Relaxed structures from a DFT study of tricarbonyl(2,3-dimethylbutadiene)ruthenium adsorbed on bare W(110)

They can include metastable forms and reference structures, such as a clean host or a free molecule. Learned potentials proposed many of the starting structures, and made any amorphous part.

A slab (C9H10O3RuW64), relaxed in r2SCAN+rVV10 with the first 32 atoms held:
87
Lattice="10.9511 0 0 -3.6504 10.3248 0 0 0 28" pbc="T T F"
W 0.913 1.291 5
W 3.65 1.291 5
W 6.388 1.291 5
W 9.126 1.291 5
W 0 3.872 5
W 2.738 3.872 5
W 5.476 3.872 5
W 8.213 3.872 5
W -0.913 6.453 5
W 1.825 6.453 5
W 4.563 6.453 5
W 7.301 6.453 5
W -1.825 9.034 5
W 0.913 9.034 5
W 3.65 9.034 5
W 6.388 9.034 5
W 0 0 7.235
W 2.738 0 7.235
W 5.476 0 7.235
W 8.213 0 7.235
W -0.913 2.581 7.235
W 1.825 2.581 7.235
W 4.563 2.581 7.235
W 7.301 2.581 7.235
W -1.825 5.162 7.235
W 0.913 5.162 7.235
W 3.65 5.162 7.235
W 6.388 5.162 7.235
W -2.738 7.744 7.235
W 0 7.744 7.235
W 2.738 7.744 7.235
W 5.476 7.744 7.235
W 3.633 1.256 9.445
W 7.321 6.471 9.445
W -1.835 9.009 9.446
W 0.911 1.278 9.486
W 6.388 1.292 9.533
W 9.104 1.315 9.486
W 0.02 3.861 9.492
W 2.729 3.875 9.489
W 5.503 3.897 9.45
W 8.217 3.887 9.471
W -0.894 6.441 9.48
W 1.839 6.438 9.489
W 4.572 6.456 9.485
W 0.904 9.024 9.476
W 3.625 9.044 9.482
W 6.371 9.045 9.472
W 4.502 2.624 11.544
W 10.041 2.568 11.632
W 9.125 5.149 11.622
W 6.435 5.203 11.637
W -2.735 7.742 11.594
W 0.014 7.743 11.624
W 2.748 7.749 11.625
W 5.478 7.76 11.611
W -0.932 10.268 11.646
W 7.28 10.314 11.609
W 1.794 2.549 11.743
W 0.973 5.119 11.659
W 3.657 5.203 11.74
W 4.604 10.282 11.704
W 7.323 2.616 11.838
W 1.774 10.301 11.798
C 5.662 3.676 13.03
C 3.938 1.144 13.064
C 7.223 0.973 13.309
O 2.612 1.167 13.385
O 5.202 4.917 13.369
O 8.044 0.149 13.831
Ru 5.549 1.897 13.959
H 3.676 3.699 15.177
C 4.182 2.783 15.463
H 2.534 9.911 15.563
C 5.581 0.48 15.676
H 3.53 1.98 15.779
H 5.541 5.033 15.837
H 4.541 0.312 15.926
C 5.517 2.897 15.943
H 7.155 4.315 15.867
C 6.257 1.672 16.061
H 8.264 2.486 16.07
H 8.17 0.726 16.199
C 6.139 4.225 16.252
C 7.692 1.658 16.488
H 6.182 4.353 17.338
H 7.735 1.741 17.579

A slab (C9H10O3RuW64), relaxed in r2SCAN+rVV10 with the first 32 atoms held:
87
Lattice="10.9511 0 0 -3.6504 10.3248 0 0 0 28" pbc="T T F"
W 0.913 1.291 5
W 3.65 1.291 5
W 6.388 1.291 5
W 9.126 1.291 5
W 0 3.872 5
W 2.738 3.872 5
W 5.476 3.872 5
W 8.213 3.872 5
W -0.913 6.453 5
W 1.825 6.453 5
W 4.563 6.453 5
W 7.301 6.453 5
W -1.825 9.034 5
W 0.913 9.034 5
W 3.65 9.034 5
W 6.388 9.034 5
W 0 0 7.235
W 2.738 0 7.235
W 5.476 0 7.235
W 8.213 0 7.235
W -0.913 2.581 7.235
W 1.825 2.581 7.235
W 4.563 2.581 7.235
W 7.301 2.581 7.235
W -1.825 5.162 7.235
W 0.913 5.162 7.235
W 3.65 5.162 7.235
W 6.388 5.162 7.235
W -2.738 7.744 7.235
W 0 7.744 7.235
W 2.738 7.744 7.235
W 5.476 7.744 7.235
W 0.896 1.277 9.449
W 4.574 6.49 9.444
W 3.641 1.299 9.49
W 6.372 1.299 9.48
W 9.112 1.293 9.48
W 0.005 3.852 9.47
W 2.725 3.867 9.482
W 5.477 3.872 9.481
W 8.211 3.872 9.479
W -0.893 6.431 9.485
W 1.82 6.452 9.515
W 7.301 6.469 9.475
W -1.816 9.026 9.469
W 0.926 9.031 9.473
W 3.663 9.034 9.487
W 6.397 9.044 9.46
W 5.452 0.005 11.625
W 8.195 0.022 11.614
W -0.896 2.579 11.628
W 7.259 2.585 11.65
W -1.813 5.143 11.626
W 6.429 5.131 11.624
W 3.764 5.184 11.6
W 8.195 7.733 11.621
W -0.922 10.309 11.608
W 7.3 10.323 11.603
W 1.78 2.553 11.659
W -0.079 7.788 11.695
W 2.722 7.765 11.74
W 5.503 7.759 11.73
W 4.56 2.557 11.751
W 0.901 5.141 11.831
C 2.636 4.108 13.021
C 4.02 7.065 13.32
O 3.047 2.845 13.366
C 0.797 6.634 13.355
O 0.014 7.512 13.825
O 5.137 7.467 13.794
Ru 2.574 5.884 13.99
H 4.606 4.251 15.194
C 4.014 5.111 15.488
H 1.699 8.095 15.637
C 2.384 7.262 15.739
H 1.215 3.276 15.8
H 4.584 5.966 15.826
H 2.892 2.73 15.855
C 2.691 4.859 15.95
H -0.077 4.986 16.047
H 3.407 7.522 15.98
C 1.834 6.004 16.093
C 2.195 3.473 16.235
H -0.169 6.747 16.196
C 0.396 5.864 16.486
H 2.111 3.342 17.319
H 0.335 5.764 17.575

A slab (C9H10O3RuW64), relaxed in r2SCAN+rVV10 with the first 32 atoms held:
87
Lattice="10.9511 0 0 -3.6504 10.3248 0 0 0 28" pbc="T T F"
W 0.913 1.291 5
W 3.65 1.291 5
W 6.388 1.291 5
W 9.126 1.291 5
W 0 3.872 5
W 2.738 3.872 5
W 5.476 3.872 5
W 8.213 3.872 5
W -0.913 6.453 5
W 1.825 6.453 5
W 4.563 6.453 5
W 7.301 6.453 5
W -1.825 9.034 5
W 0.913 9.034 5
W 3.65 9.034 5
W 6.388 9.034 5
W 0 0 7.235
W 2.738 0 7.235
W 5.476 0 7.235
W 8.213 0 7.235
W -0.913 2.581 7.235
W 1.825 2.581 7.235
W 4.563 2.581 7.235
W 7.301 2.581 7.235
W -1.825 5.162 7.235
W 0.913 5.162 7.235
W 3.65 5.162 7.235
W 6.388 5.162 7.235
W -2.738 7.744 7.235
W 0 7.744 7.235
W 2.738 7.744 7.235
W 5.476 7.744 7.235
W 0.885 1.263 9.445
W 4.574 6.478 9.445
W 6.368 9.017 9.446
W 3.657 1.284 9.489
W 6.37 1.298 9.489
W 9.12 1.279 9.476
W 0.001 3.872 9.533
W 2.752 3.906 9.45
W 5.476 3.881 9.485
W 8.231 3.851 9.482
W -0.882 6.441 9.485
W 7.317 6.441 9.472
W 1.839 6.462 9.471
W -1.836 9.029 9.486
W 0.896 9.05 9.492
W 3.633 9.048 9.48
W 1.886 2.538 11.544
W 8.209 0.014 11.624
W 7.303 2.593 11.625
W 3.673 5.221 11.636
W 6.403 5.171 11.611
W -0.013 7.742 11.631
W 2.726 7.739 11.622
W 5.474 7.746 11.594
W 8.211 7.721 11.609
W 7.254 10.287 11.646
W 5.415 0.043 11.659
W 4.6 2.601 11.74
W 9.073 5.187 11.705
W -0.932 10.285 11.743
W 10.034 2.525 11.799
W 0.939 5.195 11.837
C 2.492 3.984 13.028
C 0.68 1.513 13.065
C -0.578 4.55 13.309
O 1.144 0.271 13.385
O 3.815 3.963 13.368
O -1.628 5.05 13.831
Ru 0.854 3.283 13.959
H 3.188 2.135 15.174
C 2.155 2.301 15.462
H 9.42 3.102 15.569
C -0.486 2.838 15.68
H 1.622 1.416 15.782
H 3.813 4.343 15.828
H -0.29 1.804 15.932
C 1.811 3.596 15.94
H 2.59 5.617 15.854
C 0.408 3.878 16.06
H 0.492 6.043 16.055
C 2.85 4.633 16.242
H -1.13 5.358 16.204
C -0.088 5.226 16.485
H 2.959 4.721 17.328
H -0.014 5.303 17.574

A slab (C9H10O3RuW64), relaxed in r2SCAN+rVV10 with the first 32 atoms held:
87
Lattice="10.9511 0 0 -3.6504 10.3248 0 0 0 28" pbc="T T F"
W 0.913 1.291 5
W 3.65 1.291 5
W 6.388 1.291 5
W 9.126 1.291 5
W 0 3.872 5
W 2.738 3.872 5
W 5.476 3.872 5
W 8.213 3.872 5
W -0.913 6.453 5
W 1.825 6.453 5
W 4.563 6.453 5
W 7.301 6.453 5
W -1.825 9.034 5
W 0.913 9.034 5
W 3.65 9.034 5
W 6.388 9.034 5
W 0 0 7.235
W 2.738 0 7.235
W 5.476 0 7.235
W 8.213 0 7.235
W -0.913 2.581 7.235
W 1.825 2.581 7.235
W 4.563 2.581 7.235
W 7.301 2.581 7.235
W -1.825 5.162 7.235
W 0.913 5.162 7.235
W 3.65 5.162 7.235
W 6.388 5.162 7.235
W -2.738 7.744 7.235
W 0 7.744 7.235
W 2.738 7.744 7.235
W 5.476 7.744 7.235
W 5.495 3.885 9.449
W 0.915 1.296 9.501
W 3.661 1.283 9.481
W 6.386 1.311 9.475
W 9.13 1.301 9.478
W 0.015 3.877 9.46
W 2.761 3.86 9.499
W 8.245 3.876 9.469
W 1.827 6.44 9.467
W -0.912 6.454 9.477
W 4.542 6.461 9.494
W 7.296 6.455 9.47
W -1.837 9.026 9.451
W 0.901 9.02 9.472
W 3.624 9.025 9.463
W 6.376 9.038 9.482
W 1.805 2.612 11.634
W 7.263 2.651 11.646
W 6.379 5.149 11.627
W 0.924 5.152 11.623
W 3.667 5.163 11.644
W 9.126 5.154 11.612
W -0.02 7.725 11.601
W 5.507 7.733 11.637
W 8.197 7.732 11.627
W -3.627 10.274 11.62
W 1.81 10.315 11.641
W -0.931 10.289 11.729
W 4.603 10.306 11.672
W -0.916 2.59 11.775
W 4.558 2.552 11.798
W 2.725 7.754 11.769
C 3.631 1.423 13.145
C 8.618 1.496 13.145
C 2.753 9.458 13.31
O 9.642 2.056 13.747
O 2.954 0.628 13.843
Ru 6.715 1.099 13.777
O 2.896 8.321 13.856
H 6.587 3.897 14.729
C 6.917 2.92 15.063
H 4.316 3.426 15.221
H 7.957 2.874 15.361
C 7.628 0.35 15.61
H 4.217 9.618 15.643
C 5.928 2.085 15.65
H 8.456 1.014 15.828
C 6.285 0.723 15.915
H 3.777 1.866 15.862
C 4.557 2.62 15.915
H 0.66 10.155 15.933
H 1.996 9.032 16.216
C 1.636 10.042 16.405
H 4.55 3.042 16.927
H 1.503 10.155 17.485

A slab (C9H10O3RuW64), relaxed in r2SCAN+rVV10 with the first 32 atoms held:
87
Lattice="10.9511 0 0 -3.6504 10.3248 0 0 0 28" pbc="T T F"
W 0.913 1.291 5
W 3.65 1.291 5
W 6.388 1.291 5
W 9.126 1.291 5
W 0 3.872 5
W 2.738 3.872 5
W 5.476 3.872 5
W 8.213 3.872 5
W -0.913 6.453 5
W 1.825 6.453 5
W 4.563 6.453 5
W 7.301 6.453 5
W -1.825 9.034 5
W 0.913 9.034 5
W 3.65 9.034 5
W 6.388 9.034 5
W 0 0 7.235
W 2.738 0 7.235
W 5.476 0 7.235
W 8.213 0 7.235
W -0.913 2.581 7.235
W 1.825 2.581 7.235
W 4.563 2.581 7.235
W 7.301 2.581 7.235
W -1.825 5.162 7.235
W 0.913 5.162 7.235
W 3.65 5.162 7.235
W 6.388 5.162 7.235
W -2.738 7.744 7.235
W 0 7.744 7.235
W 2.738 7.744 7.235
W 5.476 7.744 7.235
W 6.355 1.256 9.436
W -0.9 6.47 9.444
W 7.318 6.489 9.447
W 0.886 1.308 9.493
W 3.634 1.284 9.471
W 9.112 1.294 9.496
W -0.02 3.883 9.505
W 2.742 3.851 9.48
W 5.46 3.856 9.495
W 8.226 3.877 9.467
W 1.852 6.433 9.491
W 4.592 6.443 9.498
W 0.908 9.026 9.469
W 3.671 9.012 9.493
W -1.828 9.053 9.476
W 6.389 9.053 9.465
W 2.72 0.016 11.627
W 10.909 0.028 11.645
W 7.224 2.468 11.613
W 1.792 2.579 11.627
W 0.927 5.176 11.629
W 6.515 5.186 11.605
W -0.012 7.742 11.614
W -2.717 7.766 11.597
W 2.7 7.773 11.624
W 1.804 10.304 11.602
W 4.56 10.296 11.642
W 4.536 2.549 11.744
W -1.806 5.214 11.696
W -0.92 2.602 11.753
W 3.671 5.164 11.837
W 5.511 7.716 11.81
C 7.759 3.874 13.008
C 5.226 5.889 13.236
O 9.076 3.986 13.406
C 2.575 5.872 13.361
Ru 5.785 4.003 13.718
O 5.316 7.07 13.784
H 4.16 1.547 14.302
O 2.149 6.202 14.41
H 6.169 0.418 14.671
C 4.515 2.469 14.756
H 7.656 1.321 14.964
H 3.727 3.073 15.189
C 6.631 1.173 15.309
C 5.824 2.434 15.315
H 8.453 3.116 15.831
C 6.356 3.665 15.832
C 5.516 4.801 15.756
H 4.45 4.743 15.94
H 5.96 5.768 15.964
H 6.675 0.769 16.326
H 8.118 4.79 16.271
C 7.755 3.766 16.353
H 7.764 3.493 17.413

A slab (C9H10O3RuW64), relaxed in rev-vdW-DF2 with the first 32 atoms held:
87
Lattice="10.9873 0 0 -3.6624 10.3589 0 0 0 28.0924" pbc="T T F"
W 0.916 1.295 5.016
W 3.662 1.295 5.016
W 6.409 1.295 5.016
W 9.156 1.295 5.016
W 0 3.885 5.016
W 2.747 3.885 5.016
W 5.494 3.885 5.016
W 8.24 3.885 5.016
W -0.916 6.474 5.016
W 1.831 6.474 5.016
W 4.578 6.474 5.016
W 7.325 6.474 5.016
W -1.831 9.064 5.016
W 0.916 9.064 5.016
W 3.662 9.064 5.016
W 6.409 9.064 5.016
W 0 0 7.259
W 2.747 0 7.259
W 5.494 0 7.259
W 8.24 0 7.259
W -0.916 2.59 7.259
W 1.831 2.59 7.259
W 4.578 2.59 7.259
W 7.325 2.59 7.259
W -1.831 5.179 7.259
W 0.916 5.179 7.259
W 3.662 5.179 7.259
W 6.409 5.179 7.259
W -2.747 7.77 7.259
W 0 7.77 7.259
W 2.747 7.77 7.259
W 5.494 7.77 7.259
W 0.887 1.266 9.471
W 3.67 1.288 9.519
W 6.391 1.303 9.519
W 9.151 1.284 9.502
W 2.762 3.92 9.474
W 5.494 3.894 9.514
W 8.26 3.861 9.511
W -0.882 6.461 9.514
W 1.845 6.482 9.497
W 4.591 6.502 9.471
W 7.343 6.461 9.499
W 6.388 9.045 9.472
W -1.841 9.06 9.516
W 0.9 9.079 9.521
W 3.644 9.078 9.509
W 0.003 3.884 9.567
W 1.899 2.542 11.577
W 6.424 5.191 11.644
W 8.237 7.747 11.643
W 5.493 7.771 11.628
W 5.433 0.042 11.697
W 8.239 0.016 11.657
W 7.331 2.6 11.664
W 3.687 5.241 11.665
W 9.102 5.206 11.731
W -0.011 7.766 11.668
W 2.735 7.762 11.654
W 7.275 10.32 11.674
W 10.065 2.539 11.84
W 4.623 2.608 11.773
W -0.929 10.312 11.777
W 0.944 5.212 11.876
C 0.686 1.518 13.092
C 2.495 4.001 13.059
C -0.595 4.54 13.332
O 1.15 0.264 13.417
O 3.831 3.979 13.399
O -1.642 5.071 13.863
Ru 0.856 3.292 14.002
H 3.191 2.097 15.205
C 2.156 2.286 15.501
H 9.461 3.147 15.629
C -0.476 2.868 15.736
H 1.609 1.402 15.83
H 3.866 4.302 15.853
H 2.664 5.611 15.937
H -0.298 1.826 16.006
C 1.84 3.592 15.985
C 0.439 3.902 16.11
H -1.068 5.433 16.204
H 0.592 6.073 16.162
C 2.909 4.602 16.296
C -0.039 5.259 16.541
H 3.041 4.659 17.389
H -0.026 5.311 17.643

A slab (C9H10O3RuW64), relaxed in vdW-DF2 with the first 32 atoms held:
87
Lattice="11.2424 0 0 -3.7475 10.5994 0 0 0 28.7448" pbc="T T F"
W 0.937 1.325 5.133
W 3.747 1.325 5.133
W 6.558 1.325 5.133
W 9.369 1.325 5.133
W 0 3.975 5.133
W 2.811 3.975 5.133
W 5.622 3.975 5.133
W 8.431 3.975 5.133
W -0.937 6.625 5.133
W 1.873 6.625 5.133
W 4.684 6.625 5.133
W 7.495 6.625 5.133
W -1.874 9.274 5.133
W 0.937 9.274 5.133
W 3.747 9.274 5.133
W 6.558 9.274 5.133
W 0 0 7.428
W 2.811 0 7.428
W 5.622 0 7.428
W 8.431 0 7.428
W -0.937 2.65 7.428
W 1.873 2.65 7.428
W 4.684 2.65 7.428
W 7.495 2.65 7.428
W -1.874 5.299 7.428
W 0.937 5.299 7.428
W 3.747 5.299 7.428
W 6.558 5.299 7.428
W -2.811 7.95 7.428
W 0 7.95 7.428
W 2.811 7.95 7.428
W 5.622 7.95 7.428
W 0.907 1.293 9.694
W 3.752 1.318 9.743
W 6.538 1.334 9.741
W 9.363 1.315 9.729
W 2.824 4.011 9.707
W 5.618 3.984 9.742
W 8.451 3.955 9.737
W -0.902 6.606 9.745
W 1.891 6.632 9.718
W 7.513 6.61 9.723
W 4.697 6.652 9.695
W -1.888 9.272 9.74
W 0.917 9.292 9.745
W 3.728 9.289 9.731
W 6.535 9.255 9.695
W 0.001 3.975 9.789
W 8.421 0.009 11.928
W 1.938 2.608 11.857
W 7.502 2.658 11.942
W 6.573 5.314 11.916
W 3.763 5.379 11.946
W 2.805 7.942 11.924
W 8.425 7.927 11.913
W -0.009 7.953 11.943
W 5.621 7.951 11.902
W 5.557 0.049 11.97
W 4.743 2.658 12.046
W 9.305 5.329 12.009
W -0.943 10.557 12.04
W 7.429 10.555 11.958
W 10.287 2.585 12.089
W 0.942 5.351 12.172
C 0.612 1.611 13.423
C 2.545 4.084 13.37
O 1.099 0.359 13.741
O 3.887 4.071 13.713
C -0.51 4.85 13.719
O -1.603 5.261 14.226
Ru 0.883 3.408 14.355
H 3.219 2.147 15.686
C 2.186 2.336 15.951
H 9.694 3.264 16.102
H 1.614 1.456 16.207
C -0.511 2.966 16.187
H 3.874 4.354 16.295
H -0.342 1.912 16.352
C 1.847 3.633 16.427
H 2.684 5.653 16.405
C 0.439 3.955 16.56
H 0.585 6.135 16.604
C 2.929 4.648 16.748
H -1.058 5.498 16.74
C -0.019 5.327 17.018
H 3.07 4.691 17.834
H 0.055 5.381 18.11

A slab (C9H10O3RuW64), relaxed in rev-vdW-DF2 with the first 32 atoms held:
87
Lattice="10.9873 0 0 -3.6624 10.3589 0 0 0 28.0924" pbc="T T F"
W 0.916 1.295 5.016
W 3.662 1.295 5.016
W 6.409 1.295 5.016
W 9.156 1.295 5.016
W 0 3.885 5.016
W 2.747 3.885 5.016
W 5.494 3.885 5.016
W 8.24 3.885 5.016
W -0.916 6.474 5.016
W 1.831 6.474 5.016
W 4.578 6.474 5.016
W 7.325 6.474 5.016
W -1.831 9.064 5.016
W 0.916 9.064 5.016
W 3.662 9.064 5.016
W 6.409 9.064 5.016
W 0 0 7.259
W 2.747 0 7.259
W 5.494 0 7.259
W 8.24 0 7.259
W -0.916 2.59 7.259
W 1.831 2.59 7.259
W 4.578 2.59 7.259
W 7.325 2.59 7.259
W -1.831 5.179 7.259
W 0.916 5.179 7.259
W 3.662 5.179 7.259
W 6.409 5.179 7.259
W -2.747 7.77 7.259
W 0 7.77 7.259
W 2.747 7.77 7.259
W 5.494 7.77 7.259
W 0.887 1.312 9.522
W 3.645 1.288 9.498
W 6.375 1.258 9.462
W 9.142 1.299 9.525
W -0.022 3.895 9.533
W 2.752 3.864 9.508
W 5.478 3.869 9.527
W 8.253 3.891 9.497
W -0.903 6.492 9.472
W 1.859 6.453 9.518
W 4.609 6.463 9.527
W 7.343 6.512 9.472
W 3.683 9.043 9.52
W -1.834 9.084 9.504
W 0.911 9.054 9.498
W 6.409 9.081 9.493
W 7.246 2.467 11.644
W 6.545 5.202 11.638
W -2.725 7.794 11.632
W -0.012 7.771 11.648
W 1.808 10.336 11.638
W 2.728 0.017 11.661
W 10.943 0.031 11.678
W 1.801 2.589 11.662
W -1.807 5.239 11.729
W 0.93 5.195 11.661
W 2.707 7.798 11.657
W 4.573 10.326 11.677
W -0.919 2.61 11.785
W 4.546 2.558 11.774
W 5.523 7.741 11.837
W 3.688 5.184 11.878
C 7.775 3.893 13.036
C 5.237 5.905 13.26
O 9.105 3.987 13.434
C 2.559 5.875 13.402
Ru 5.797 4.004 13.757
O 5.345 7.095 13.817
H 4.24 1.491 14.334
O 2.132 6.174 14.47
H 6.311 0.439 14.703
C 4.561 2.432 14.793
H 7.763 1.388 15.092
H 3.739 3.005 15.228
C 6.719 1.203 15.38
C 5.872 2.443 15.365
C 5.469 4.806 15.794
H 8.487 3.241 15.909
C 6.354 3.699 15.886
H 4.395 4.71 15.967
H 5.874 5.798 16.004
H 6.723 0.778 16.399
C 7.745 3.856 16.432
H 8.065 4.905 16.371
H 7.752 3.566 17.497

A slab (C9H10O3RuW64), relaxed in vdW-DF2 with the first 32 atoms held:
87
Lattice="11.2424 0 0 -3.7475 10.5994 0 0 0 28.7448" pbc="T T F"
W 0.937 1.325 5.133
W 3.747 1.325 5.133
W 6.558 1.325 5.133
W 9.369 1.325 5.133
W 0 3.975 5.133
W 2.811 3.975 5.133
W 5.622 3.975 5.133
W 8.431 3.975 5.133
W -0.937 6.625 5.133
W 1.873 6.625 5.133
W 4.684 6.625 5.133
W 7.495 6.625 5.133
W -1.874 9.274 5.133
W 0.937 9.274 5.133
W 3.747 9.274 5.133
W 6.558 9.274 5.133
W 0 0 7.428
W 2.811 0 7.428
W 5.622 0 7.428
W 8.431 0 7.428
W -0.937 2.65 7.428
W 1.873 2.65 7.428
W 4.684 2.65 7.428
W 7.495 2.65 7.428
W -1.874 5.299 7.428
W 0.937 5.299 7.428
W 3.747 5.299 7.428
W 6.558 5.299 7.428
W -2.811 7.95 7.428
W 0 7.95 7.428
W 2.811 7.95 7.428
W 5.622 7.95 7.428
W 0.931 1.329 9.728
W 3.742 1.316 9.719
W 6.537 1.309 9.709
W 9.352 1.327 9.749
W -0.028 3.992 9.745
W 2.814 3.955 9.727
W 5.598 3.959 9.746
W 8.428 3.985 9.737
W -0.924 6.633 9.695
W 1.895 6.605 9.747
W 4.71 6.62 9.739
W 7.517 6.649 9.705
W -1.87 9.282 9.728
W 0.937 9.271 9.72
W 3.765 9.261 9.748
W 6.557 9.287 9.714
W 2.819 0.012 11.939
W 5.622 0.014 11.929
W -0.896 2.583 11.944
W 1.872 2.62 11.922
W 0.881 5.294 11.929
W 6.581 5.316 11.888
W -2.787 7.962 11.898
W -0.002 7.951 11.924
W 2.764 7.993 11.925
W 7.481 10.59 11.947
W 4.679 2.63 12.031
W 7.501 2.623 12.034
W 4.682 10.596 11.953
W 3.7 5.294 12.144
W 9.36 5.309 12.092
W 5.64 7.94 12.081
C 7.862 4.088 13.547
C 5.421 6.083 13.62
C 2.653 5.696 13.855
O 8.894 4.73 14.085
Ru 5.831 4.169 14.156
O 5.45 7.26 14.162
O 2.193 5.869 14.927
H 4.254 1.572 14.995
H 6.327 0.574 15.409
C 4.569 2.523 15.401
H 7.769 1.576 15.602
H 3.763 3.174 15.71
C 5.874 2.622 15.931
C 6.764 1.392 15.982
C 5.5 5.027 16.276
C 6.363 3.912 16.389
H 4.426 4.954 16.386
H 8.5 3.45 16.474
H 5.907 6.011 16.473
H 8.083 5.112 16.885
H 6.858 1.06 17.022
C 7.757 4.075 16.964
H 7.737 3.807 18.027
